Relaxed surfaces of Ti5NbC3 (C2/m)

Miller indices refer to the conventional cell with roughly a = 10.6 Å, b = 6.1 Å, c = 15.0 Å, beta = 90.0°. A slab's termination, or an adsorbate's site, needn't be the most stable one. Unless it was free, the lattice is the bulk crystal's, which may come from another functional.

A (001) slab (24 C, 8 Nb and 40 Ti atoms, net moment 12.5 μB), relaxed in r2SCAN:
72
Lattice="6.1018 0 0 0.0407 10.592 0 0 0 29.7745" pbc="T T F"
C 6.087 0.003 7.567
Nb 4.644 0.851 8.63
Ti 1.426 0.838 8.661
Ti 3.051 3.654 8.719
Nb 1.619 6.138 8.711
Ti 4.511 6.139 8.723
Ti 6.131 8.935 8.658
Ti 6.098 3.556 8.789
Ti 3.064 8.826 8.784
C 6.094 1.774 9.881
C 1.531 4.408 9.933
C 4.564 4.43 9.909
C 3.077 7.077 9.924
C 1.534 9.728 9.873
C 4.6 9.72 9.878
Ti 6.074 0.017 11.103
Ti 1.434 2.695 11.122
Ti 4.627 2.701 11.119
Ti 6.099 5.227 11.124
Ti 3.054 5.311 11.101
Ti 1.588 7.998 11.106
Ti 4.509 8.011 11.122
Ti 3.056 10.539 11.104
C 6.095 3.534 12.39
C 3.058 8.848 12.379
Nb 1.546 9.717 13.649
Ti 3.011 1.794 13.722
Ti 6.076 1.856 13.661
Ti 1.439 4.392 13.659
Nb 4.588 4.419 13.655
Ti 6.084 7.086 13.729
Ti 3.044 7.164 13.652
Ti 4.515 9.691 13.653
C 3.009 0.025 14.883
C 1.495 2.672 14.887
C 4.546 2.672 14.887
C 6.083 5.318 14.891
C 1.515 7.968 14.887
C 4.566 7.968 14.887
Ti 3.049 8.849 16.045
Nb 4.504 0.925 16.119
Ti 1.551 0.951 16.116
Ti 3.015 3.488 16.113
Ti 6.08 3.55 16.052
Nb 1.484 6.218 16.125
Ti 4.617 6.244 16.121
Ti 6.088 8.772 16.123
C 2.997 1.809 17.384
C 6.074 7.087 17.395
Ti 6.038 0.033 18.674
Ti 2.992 0.116 18.651
Ti 1.556 2.648 18.652
Ti 4.465 2.643 18.656
Ti 3.018 5.326 18.671
Ti 6.076 5.396 18.67
Ti 1.443 7.937 18.669
Ti 4.624 7.924 18.652
C 1.458 0.935 19.842
C 6.056 8.859 19.85
C 4.528 0.914 19.865
C 2.997 3.57 19.893
C 1.496 6.208 19.901
C 4.532 6.216 19.896
Ti 2.993 1.787 20.985
Ti 6.068 7.109 20.99
Ti 6.041 1.69 21.056
Ti 1.564 4.505 21.114
Nb 4.447 4.492 21.144
Ti 3.001 7.001 21.116
Nb 1.412 9.797 21.063
Ti 4.621 9.797 21.051
C 3.005 5.341 22.208

A (201) slab (36 C, 12 Nb and 60 Ti atoms, net moment 20.4 μB), relaxed in r2SCAN with the first 39 atoms held:
108
Lattice="6.1221 0 0 3.0611 15.9121 0 0 0 29.6861" pbc="T T F"
C 6.122 5.321 12.332
C 3.061 10.612 12.348
C 6.122 15.903 12.364
Ti 1.597 0.833 13.62
Ti 4.526 0.833 13.62
Nb 3.061 3.539 13.624
Ti 6.122 3.632 13.61
Ti 1.451 6.151 13.611
Ti 4.671 6.151 13.611
Nb 6.122 8.848 13.623
Ti 3.061 8.937 13.615
Ti 4.521 11.47 13.62
Ti 7.723 11.47 13.62
Ti 6.122 14.218 13.627
Ti 3.061 14.145 13.695
C 3.061 1.773 14.835
C 1.521 4.435 14.84
C 4.601 4.435 14.84
C 6.122 7.067 14.84
C 4.592 9.729 14.835
C 7.653 9.729 14.835
C 3.061 12.391 14.83
C 4.582 15.022 14.83
C 7.662 15.022 14.83
Nb 3.061 0.006 16.046
Ti 1.597 2.713 16.05
Ti 4.526 2.713 16.05
Ti 3.061 5.24 16.043
Ti 6.122 5.313 15.975
Nb 3.061 10.609 16.047
Ti 4.662 7.988 16.05
Ti 7.582 7.988 16.05
Ti 6.122 10.521 16.055
Ti 4.512 13.307 16.059
Ti 7.732 13.307 16.059
Ti 3.061 15.826 16.06
C 3.061 3.555 17.306
C 6.122 8.846 17.322
C 3.061 14.137 17.338
C 6.122 1.746 7.559
Ti 6.122 0.112 8.63
Ti 1.427 2.593 8.607
Ti 4.695 2.593 8.607
Nb 6.122 5.324 8.709
Ti 3.061 5.432 8.663
Ti 1.616 7.919 8.66
Ti 4.506 7.919 8.66
Nb 3.061 10.612 8.711
Ti 6.122 10.702 8.667
Ti 4.681 13.224 8.677
Ti 7.564 13.224 8.677
Ti 3.061 0.003 8.758
C 1.539 0.889 9.832
C 4.583 0.889 9.832
C 6.122 3.543 9.833
C 1.54 6.21 9.869
C 4.582 6.21 9.869
C 3.061 8.83 9.869
C 4.597 11.492 9.86
C 7.647 11.492 9.86
C 6.122 14.159 9.856
Ti 3.061 7.082 11.016
Ti 3.061 1.693 11.083
Nb 6.122 1.787 11.117
Ti 1.468 4.475 11.077
Ti 4.654 4.475 11.077
Ti 6.122 7.017 11.086
Ti 4.526 9.749 11.088
Ti 7.718 9.749 11.088
Ti 3.061 12.289 11.089
Nb 6.122 12.374 11.091
Ti 4.659 15.078 11.087
Ti 7.585 15.078 11.087
Nb 6.122 1.762 18.543
Ti 3.061 1.85 18.576
Ti 1.6 4.385 18.581
Ti 4.522 4.385 18.581
Nb 3.061 7.085 18.551
Ti 6.122 7.157 18.582
Ti 4.649 9.704 18.582
Ti 7.596 9.704 18.582
Ti 3.061 12.445 18.583
Ti 6.122 12.375 18.647
Ti 4.531 14.987 18.585
Ti 7.713 14.987 18.585
C 6.122 0.006 19.826
C 1.541 2.655 19.828
C 4.581 2.655 19.828
C 3.061 5.298 19.829
C 1.534 7.963 19.823
C 4.588 7.963 19.823
C 6.122 10.621 19.795
C 4.601 13.255 19.793
C 7.643 13.255 19.793
Ti 3.061 3.535 20.904
Nb 6.122 8.849 20.947
Ti 6.122 3.426 21.026
Ti 1.634 6.244 21.045
Ti 4.488 6.244 21.045
Ti 4.677 11.543 21
Ti 7.567 11.543 21
Ti 6.122 14.038 20.992
Nb 3.061 14.139 20.953
Ti 1.427 0.951 21.055
Ti 4.695 0.951 21.055
Ti 3.061 8.72 21.077
C 6.122 1.794 22.102
C 3.061 7.059 22.11

A (110) slab (24 C, 8 Nb and 40 Ti atoms, net moment 15.6 μB), relaxed in r2SCAN with the first 30 atoms held:
72
Lattice="6.1018 0 0 -0.0408 14.9945 0 0 0 27.1256" pbc="T T F"
Ti 1.557 6.195 11.765
Nb 4.509 6.228 11.783
C 1.471 9.998 11.808
C 4.509 9.993 11.789
Nb 4.54 13.749 11.813
Ti 1.398 13.75 11.842
Ti 2.994 8.779 12.602
Ti 6.079 1.144 12.686
C 3.004 4.975 12.689
Ti 6.04 8.828 12.675
C 6.048 12.477 12.686
Ti 3.016 1.223 12.76
Ti 1.379 11.202 13.515
Ti 4.583 11.2 13.512
Ti 1.57 3.767 13.614
Ti 4.468 3.769 13.617
C 1.454 14.982 13.564
C 4.505 14.982 13.564
C 3.003 2.492 14.443
C 6.047 9.994 14.44
Ti 6.035 13.746 14.368
Ti 2.972 13.826 14.443
Ti 3.011 6.141 14.453
Ti 6.057 6.191 14.527
Ti 1.551 1.219 15.287
Nb 4.511 1.22 15.315
C 1.478 4.971 15.321
C 4.542 4.976 15.339
Nb 4.542 8.741 15.345
Ti 1.392 8.774 15.364
Ti 0.008 1.107 7.582
C -0.005 4.904 7.575
Ti 3.042 1.142 7.652
C 1.468 14.832 8.218
C 4.544 14.862 8.25
Ti 1.415 3.763 8.293
Ti 4.673 3.766 8.296
C 6.08 2.484 9.141
Ti -0.01 6.116 9.113
Ti 3.004 13.796 9.172
Ti 6.06 13.81 9.195
Ti 3.032 6.176 9.274
Nb 1.527 1.207 10.04
Ti 4.612 1.206 10.011
C 1.517 4.975 10.018
C 4.558 4.969 10.005
Nb 1.566 8.786 10.079
Ti 4.455 8.796 10.094
Ti -0.01 3.745 10.872
Ti 3.036 3.791 10.917
C 3.005 7.493 10.904
Ti 2.992 11.187 10.95
C 6.044 14.986 10.931
Ti 6.044 11.213 11.018
Ti 3.011 3.782 16.103
Ti 6.057 3.853 16.228
C 6.044 7.496 16.224
Ti 6.024 11.188 16.201
Ti 2.961 11.258 16.187
C 3.02 0.075 16.295
Nb 1.504 13.673 16.901
Nb 1.397 6.224 17.033
Ti 4.591 6.205 17.029
Ti 4.417 13.694 16.96
C 1.446 10.003 17.09
C 4.494 10.007 17.095
Ti 6.028 8.816 17.855
Ti 2.968 8.907 18.025
C 2.978 12.591 17.962
Ti 1.563 11.273 18.73
Ti 4.38 11.278 18.714
C 2.971 10.177 19.517

A (111) slab (36 C, 12 Nb and 60 Ti atoms, net moment 7.9 μB), relaxed in r2SCAN with the first 42 atoms held:
108
Lattice="6.1018 0 0 -3.0714 15.9101 0 0 0 29.3717" pbc="T T F"
Ti -0.059 11.871 11.608
C 3.004 2.339 11.999
Ti 2.991 8.763 12.381
Ti 1.57 0.891 12.469
Ti 4.468 0.892 12.472
Ti -0.063 8.774 12.481
C 1.471 7.368 12.84
C 4.509 7.37 12.821
C -0.068 15.324 12.827
Ti 2.994 5.954 13.183
Ti -1.52 13.842 13.198
Nb 1.44 13.833 13.226
Ti -0.062 5.976 13.269
C -0.061 12.369 13.66
Ti -0.045 2.873 14.137
Ti 3.011 2.851 14.051
Nb -1.562 10.904 14.094
Ti 1.398 10.895 14.122
C 1.478 1.459 14.479
C 4.542 1.457 14.499
C -0.054 9.414 14.493
Ti 3.012 0.053 14.839
Ti -1.519 7.935 14.847
Ti 6.06 0.064 14.939
Ti 1.379 7.936 14.851
C -0.055 6.488 15.321
Ti -0.064 12.866 15.712
Ti 1.392 5.031 15.786
Nb 4.542 5.005 15.757
Ti 2.975 12.916 15.809
C -0.061 3.528 16.156
C -1.597 11.483 16.156
C 1.454 11.483 16.156
Ti 4.588 2.026 16.525
Ti -0.067 10.051 16.502
Nb 1.438 2.051 16.554
Ti 2.972 10.1 16.599
C -0.067 0.568 16.991
Ti -0.081 6.992 17.372
Ti 2.968 7.004 17.472
Ti -1.675 15.032 17.464
Ti 1.529 15.031 17.46
Ti 3.005 10.43 7.542
Ti 4.581 2.544 7.602
Ti 1.456 2.564 7.593
Ti -0.043 10.462 7.651
C -0.037 1.135 7.766
C -1.576 9.044 7.786
C 1.484 9.039 7.763
Ti -0.043 7.742 8.331
Ti 3.004 7.735 8.327
Ti 1.582 15.665 8.398
Nb -1.616 15.675 8.454
C 3.015 14.149 8.565
Ti -0.019 4.671 9.108
Ti -1.641 12.721 9.127
Nb 1.549 12.74 9.111
Ti 3.019 4.674 9.186
C 1.493 3.283 9.505
C 4.553 3.278 9.488
C 3.023 11.21 9.468
Ti -0.024 1.81 9.894
Ti 3.022 1.853 9.939
Ti -1.64 9.706 9.869
Ti 1.531 9.704 9.856
C 3.015 8.268 10.347
Ti 3.032 14.688 10.721
Nb 1.509 6.78 10.763
Ti 4.46 6.801 10.789
Ti -0.047 14.677 10.811
C 3.007 5.298 11.184
C -1.576 13.252 11.171
C 1.491 13.254 11.165
Ti 1.548 3.8 11.541
Ti 3.01 11.827 11.489
Nb 4.51 3.821 11.566
C 1.446 5.609 17.799
C 4.492 5.602 17.819
C 2.962 13.559 17.82
Ti -0.075 4.19 18.178
Ti 2.964 4.169 18.241
Nb -1.643 12.058 18.222
Ti 1.517 12.068 18.2
C 2.969 10.58 18.633
Ti -0.05 1.082 19.05
Ti 2.978 1.148 19.05
Ti -1.662 9.118 19.101
Nb 1.432 9.126 19.076
C 2.979 7.611 19.496
C -1.594 15.567 19.493
C 1.43 15.573 19.484
Ti 1.528 6.112 19.84
Ti 4.407 6.108 19.833
Ti 2.973 14.18 19.799
Ti -0.088 14.204 20.015
C 2.984 4.71 20.385
Nb 1.51 3.184 20.483
Ti 4.428 3.232 20.566
Ti -0.089 11.054 20.685
Ti 2.954 11.07 20.658
C 2.997 1.833 21.174
C -1.631 9.766 21.212
Ti -0.087 8.362 21.346
C 1.447 9.783 21.258
Ti 1.554 0.329 21.442
Ti 2.947 8.374 21.425
Nb 4.425 0.349 21.46
C -0.077 14.939 21.873

A (110) slab (24 C, 8 Nb and 40 Ti atoms, net moment 15.9 μB), relaxed in r2SCAN with the first 36 atoms held:
72
Lattice="6.1018 0 0 -0.0408 14.9945 0 0 0 26.2446" pbc="T T F"
Ti 1.379 11.202 10.855
Ti 4.583 11.2 10.853
C 1.454 14.982 10.905
C 4.505 14.982 10.905
Ti 1.57 3.767 10.955
Ti 4.468 3.769 10.957
Ti 6.035 13.746 11.709
C 3.003 2.492 11.784
Ti 3.011 6.141 11.794
C 6.047 9.994 11.78
Ti 2.972 13.826 11.783
Ti 6.057 6.191 11.868
Ti 1.551 1.219 12.627
Nb 4.511 1.22 12.656
C 1.478 4.971 12.661
C 4.542 4.976 12.68
Nb 4.542 8.741 12.686
Ti 1.392 8.774 12.705
Ti 3.012 3.765 13.469
Ti 6.021 11.152 13.548
Ti 6.06 3.809 13.559
C 6.041 7.481 13.553
Ti 2.968 11.196 13.638
C 2.969 14.978 13.553
Nb 1.438 6.22 14.42
Ti 4.588 6.187 14.401
C 1.437 9.985 14.426
C 4.502 9.99 14.445
Nb 1.469 13.741 14.45
Ti 4.429 13.742 14.479
Ti 6.024 8.77 15.239
Ti 3.008 1.135 15.323
C 6.035 4.967 15.326
Ti 2.968 8.82 15.312
C 2.977 12.469 15.323
Ti 6.046 1.215 15.397
Nb 1.525 8.645 7.579
Ti 4.454 8.674 7.565
C 2.987 7.342 8.242
Ti 2.992 11.029 8.24
Ti 6.042 11.155 8.377
C 6.042 14.918 8.401
Nb 4.592 13.781 9.141
C 1.482 9.979 9.187
C 4.506 9.974 9.16
Ti 1.382 13.775 9.166
Ti 1.555 6.252 9.281
Nb 4.467 6.324 9.346
Ti 6.084 1.131 9.983
C 2.999 4.911 9.97
Ti 3.004 8.713 10.03
Ti 6.05 8.793 10.031
C 6.045 12.482 9.992
Ti 3.014 1.2 10.153
Ti 1.425 3.764 16.236
Ti 4.582 3.762 16.221
Ti 1.541 11.161 16.175
Ti 4.389 11.163 16.169
C 1.437 14.978 16.209
C 4.485 14.974 16.215
C 2.962 10.004 16.884
Ti 2.96 13.761 16.965
C 6.026 2.492 17.056
Ti 2.988 6.11 17.077
Ti 6.045 6.103 17.051
Ti 6 13.845 17.068
Nb 1.37 1.214 17.918
Ti 4.605 1.207 17.913
C 1.468 5.071 18.017
C 4.514 5.06 17.997
Ti 2.988 3.746 18.554
Ti 6.038 3.817 18.664

A (023) slab (48 C, 16 Nb and 80 Ti atoms, net moment 24 μB), relaxed in r2SCAN with the first 51 atoms held:
144
Lattice="10.5569 0 0 5.2313 17.5831 0 0 0 25.8905" pbc="T T F"
C 8.801 4.256 11.302
C 6.987 10.129 11.309
C 5.231 15.984 11.306
Ti 7.874 2.467 11.908
Ti 7.031 5.249 11.91
Ti 6.085 8.329 11.924
Ti 5.232 11.123 11.918
Ti 10.423 11.162 11.942
Ti 4.32 14.169 11.906
Ti 14.034 16.969 11.909
Ti 2.595 2.384 12.043
Nb 1.709 5.32 11.953
Ti 11.364 8.26 12.037
Ti 9.598 14.096 12.026
Nb 8.718 17.038 11.951
C 1.743 0.539 12.615
C 11.419 3.448 12.613
C 6.141 3.458 12.597
C 10.533 6.393 12.611
C 4.369 9.329 12.625
C 9.647 9.339 12.609
C 8.766 12.248 12.607
C 7.871 15.185 12.611
C 13.149 15.185 12.611
Ti 9.703 4.526 13.185
Ti 7.915 10.403 13.179
Ti 6.143 16.274 13.195
Ti 10.644 1.625 13.28
Ti 5.277 1.664 13.304
Ti 4.425 4.457 13.297
Ti 3.478 7.538 13.312
Nb 8.801 7.467 13.268
Ti 13.193 10.32 13.314
Nb 7.023 13.332 13.271
Ti 12.264 13.401 13.313
Ti 11.421 16.201 13.316
C 3.523 2.658 13.912
C 12.265 8.531 13.92
C 10.51 14.386 13.916
Ti 2.595 0.868 14.518
Ti 1.753 3.65 14.52
Ti 11.364 6.731 14.535
Ti 10.511 9.524 14.528
Ti 9.598 12.571 14.516
Ti 8.755 15.371 14.519
Nb 6.987 3.721 14.564
Ti 6.085 6.662 14.647
Ti 5.144 9.564 14.552
Ti 4.32 12.497 14.637
Nb 13.996 15.439 14.561
Ti 7.874 0.786 14.653
C 7.705 0.762 7.535
C 4.145 12.449 7.571
Ti 6.113 1.763 8.16
Ti 5.182 4.869 8.217
Ti 4.351 7.593 8.209
Ti 3.4 10.746 8.159
Ti 13.134 13.449 8.153
Ti 12.168 16.624 8.15
C 3.415 5.823 8.658
C 12.173 11.683 8.672
C 10.402 17.57 8.662
Nb 8.676 1.035 9.251
Nb 6.868 6.879 9.33
Ti 5.089 12.74 9.274
Ti 3.551 0.968 9.47
Ti 7.825 3.983 9.463
Ti 2.606 4.108 9.467
Ti 12.342 6.827 9.463
Ti 6.037 9.836 9.47
Ti 11.382 9.959 9.485
Ti 10.563 12.687 9.491
Ti 14.836 15.68 9.462
Ti 9.616 15.83 9.473
C 11.358 5.047 9.895
C 9.598 10.905 9.935
C 7.809 16.77 9.896
C 7.02 2.125 9.996
C 6.111 5.043 10.044
C 5.238 7.978 10.044
C 4.351 10.94 10.002
C 14.035 13.838 9.995
C 13.143 16.8 9.989
Ti 0.946 0.202 10.695
Ti 6.133 0.276 10.665
Ti 5.337 3.21 10.679
Ti 10.575 3.29 10.694
Ti 4.368 6.107 10.663
Ti 9.716 6.057 10.683
Nb 3.489 9.052 10.663
Ti 8.771 9.151 10.693
Ti 7.943 11.912 10.697
Ti 13.122 11.981 10.664
Nb 12.273 14.932 10.657
Ti 7.009 15.021 10.687
C 0.847 1.856 15.187
C 5.245 4.791 15.235
C 4.361 7.741 15.234
C 9.636 7.73 15.21
C 3.48 10.645 15.232
C 7.86 13.58 15.204
C 13.137 13.585 15.236
C 6.116 1.838 15.26
C 12.229 16.514 15.26
Ti 4.407 2.938 15.766
Nb 3.503 5.87 15.83
Ti 2.622 8.801 15.773
Nb 12.285 11.724 15.833
Ti 11.412 14.655 15.773
Ti 10.554 0.037 15.887
Ti 9.671 2.89 15.884
Ti 8.767 5.918 15.897
Ti 7.916 8.752 15.91
Ti 6.992 11.761 15.916
Ti 6.13 14.62 15.905
Ti 5.331 0.012 15.962
C 8.774 1.042 16.539
C 6.979 6.939 16.515
C 5.214 12.774 16.519
Nb 1.672 2.139 17.096
Ti 11.328 5.06 17.096
Ti 6.074 5.164 17.123
Ti 5.23 7.901 17.125
Ti 10.426 7.966 17.102
Ti 9.563 10.877 17.112
Ti 4.282 10.997 17.122
Ti 14.028 13.736 17.119
Nb 8.69 13.8 17.107
Ti 7.758 16.749 17.132
Ti 6.998 2.005 17.171
Ti 13.056 16.851 17.169
C 6.224 0.275 17.689
C 0.951 0.294 17.878
C 10.612 3.245 17.875
C 9.737 6.161 17.866
C 8.846 9.082 17.875
C 7.963 11.992 17.902
C 7.077 14.935 17.892
Nb 8.796 4.285 18.13
Nb 7.024 10.125 18.157
Ti 5.306 16 18.186
Ti 9.778 1.366 18.304
Ti 7.992 7.225 18.312
Ti 6.212 13.085 18.315

A (111) slab (36 C, 12 Nb and 60 Ti atoms, net moment 8.7 μB), relaxed in r2SCAN with the first 50 atoms held:
108
Lattice="6.1018 0 0 -3.0714 15.9101 0 0 0 30.595" pbc="T T F"
Ti 3.03 1.835 11.608
C 3.016 8.259 11.99
Nb 1.512 6.776 12.427
Ti 3.008 14.637 12.381
Ti 4.463 6.801 12.455
Ti -0.056 14.687 12.478
C 3.01 5.299 12.825
C -1.576 13.254 12.825
C 1.475 13.254 12.825
Ti 1.557 3.797 13.194
Nb 4.509 3.822 13.223
Ti 3.005 11.821 13.171
Ti -0.059 11.871 13.268
C 3.004 2.339 13.66
Ti 2.991 8.763 14.041
Ti 1.57 0.891 14.129
Ti 4.468 0.892 14.133
Ti -0.063 8.774 14.141
C 1.471 7.368 14.501
C 4.509 7.37 14.481
C -0.068 15.324 14.487
Ti 2.994 5.954 14.843
Ti -0.062 5.976 14.929
Ti -1.52 13.842 14.858
Nb 1.44 13.833 14.886
C -0.061 12.369 15.32
Ti 3.011 2.851 15.711
Ti -0.045 2.873 15.797
Nb -1.562 10.904 15.754
Ti 1.398 10.895 15.782
C 1.478 1.459 16.14
C 4.542 1.457 16.159
C -0.054 9.414 16.154
Ti 3.012 0.053 16.499
Ti -1.519 7.935 16.508
Ti 1.379 7.936 16.511
Ti 6.06 0.064 16.599
C -0.055 6.488 16.981
Ti 1.392 5.031 17.446
Nb 4.542 5.005 17.418
Ti -0.064 12.866 17.372
Ti 2.975 12.916 17.469
C -0.061 3.528 17.816
C -1.597 11.483 17.816
C 1.454 11.483 17.816
Ti 4.588 2.026 18.185
Nb 1.438 2.051 18.214
Ti -0.067 10.051 18.163
Ti 2.972 10.1 18.259
C -0.067 0.568 18.651
Ti 0.003 0.408 7.57
Ti 3.038 0.409 7.646
C -1.566 14.913 7.755
C 1.508 14.931 7.798
Ti 3.026 13.626 8.345
Ti -0.034 13.626 8.376
C -0.013 3.995 8.786
Ti 1.411 2.681 9.107
Ti 4.662 2.681 9.113
Ti 3.005 10.515 9.209
Ti -0.044 10.549 9.27
C -1.565 9.103 9.419
C 1.473 9.099 9.395
C -0.03 1.195 9.491
Ti -0.041 7.819 9.936
Nb -1.553 15.603 9.929
Ti 1.541 15.605 9.903
Ti 3.003 7.792 9.966
C 3.011 14.14 10.359
Ti -0.019 4.658 10.626
Ti 3.026 4.654 10.84
Ti -1.636 12.649 10.785
Nb 1.52 12.651 10.763
C 1.51 3.259 11.132
C 4.554 3.257 11.12
C 3.023 11.163 11.192
Ti -0.013 1.821 11.526
Ti -1.625 9.693 11.529
Ti 1.522 9.691 11.519
Ti -0.075 7 19.042
Ti 2.964 7.043 19.1
Ti -1.676 15.026 19.127
Ti 1.532 15.023 19.125
C 1.457 5.606 19.444
C 4.489 5.604 19.459
C 2.966 13.522 19.511
Ti -0.07 4.205 19.841
Ti 2.966 4.188 19.905
Nb -1.65 11.999 19.878
Ti 1.526 12.014 19.86
C 2.982 10.593 20.426
Nb 1.509 9.074 20.522
Ti -1.687 9.073 20.591
Ti -0.069 1.104 20.704
Ti 2.979 1.17 20.735
C -1.595 15.605 21.131
C 1.428 15.605 21.107
C 2.98 7.683 21.194
Ti 1.55 6.175 21.439
Ti 4.4 6.175 21.425
Ti 2.971 14.231 21.478
Ti -0.085 14.287 21.641
C 2.988 4.765 22.016
Nb 1.519 3.218 22.146
Ti 4.426 3.259 22.224
C 2.997 1.898 22.871
Ti 1.526 0.413 23.058
Nb 4.465 0.451 23.053
